La3Zn4Si2 (P-62m)

This crystal was derived from Sc3Zn4Si2 (P-62m; itself a constructed crystal) by replacing Sc by La.

We optimised the atoms and lattice with plane-wave r2SCAN in our DFT code, keeping the symmetry. For comparison we relaxed it with the hybrid HSE06 (our DFT code), PBEsol (our DFT code) and the hybrid HSEsol+SOC (our DFT code).

Computing times, on virtual CPUs of a shared AMD EPYC server
Method | k-points | One run
r2SCAN (our DFT code) | 6×6×8 | 58 s on 1 CPU
PBEsol (our DFT code) | 6×6×8 | 37 s on 1 CPU
r2SCAN+SOC (our DFT code) | 6×6×8 | 96 s on 2 CPUs
OFR2 (VASP) | 6×6×8 | not given
HSEsol+SOC (our DFT code) | 6×6×8 | 4 min on 16 CPUs
HSE06 (our DFT code) | 6×6×8 | 61 s on 8 CPUs
One run is the wall time to compute the 9-atom cell from scratch, at fixed geometry with those k-points, plus any analysis of its bands, orbitals and charges, which differs between methods.

HSE06 tends to make a metal's bands too wide and its moments too large, so a GGA is often nearer to measurement. HSEsol+SOC tends to make a metal's bands too wide and its moments too large, so a GGA is often nearer to measurement. HSEsol is HSE06's screened hybrid on PBEsol in place of PBE. The density of states is a broadened average over interpolated bands, and can be 20% or more from the value at the Fermi level itself.

The crystal is hexagonal (P-62m). Its primitive cell in POSCAR format:
La3Zn4Si2
1.0
7.1854 0 0
-3.5927 6.2227 0
0 0 4.4492
Si La Zn
2 3 4
Direct
0.6667 0.3333 0.5
0.3333 0.6667 0.5
0 0.5798 0
0.5798 0 0
0.4202 0.4202 0
0 0 0
0 0.2365 0.5
0.2365 0 0.5
0.7635 0.7635 0.5

Formation energy (eV/atom): r2SCAN gives −0.509, HSE06 gives −0.543, PBEsol gives −0.479
Volume per atom (Å³): r2SCAN gives 22.10, HSE06 gives 22.25, PBEsol gives 21.14, HSEsol+SOC gives 21.50
Bulk modulus (GPa): r2SCAN gives 67, HSE06 gives 66, PBEsol gives 70
Density of states at E_F (states/eV per atom): r2SCAN gives 0.52, HSE06 gives 0.45, PBEsol gives 0.53, HSEsol+SOC gives 0.42
Shear modulus (GPa): r2SCAN gives 22, HSE06 gives 28, PBEsol gives 29
Highest phonon at Γ (cm⁻¹): HSE06 gives 284, PBEsol gives 290

It has no band gap in r2SCAN. It has none in HSEsol+SOC or HSE06 either.

At 0 K, PBEsol finds no imaginary vibration at the zone centre.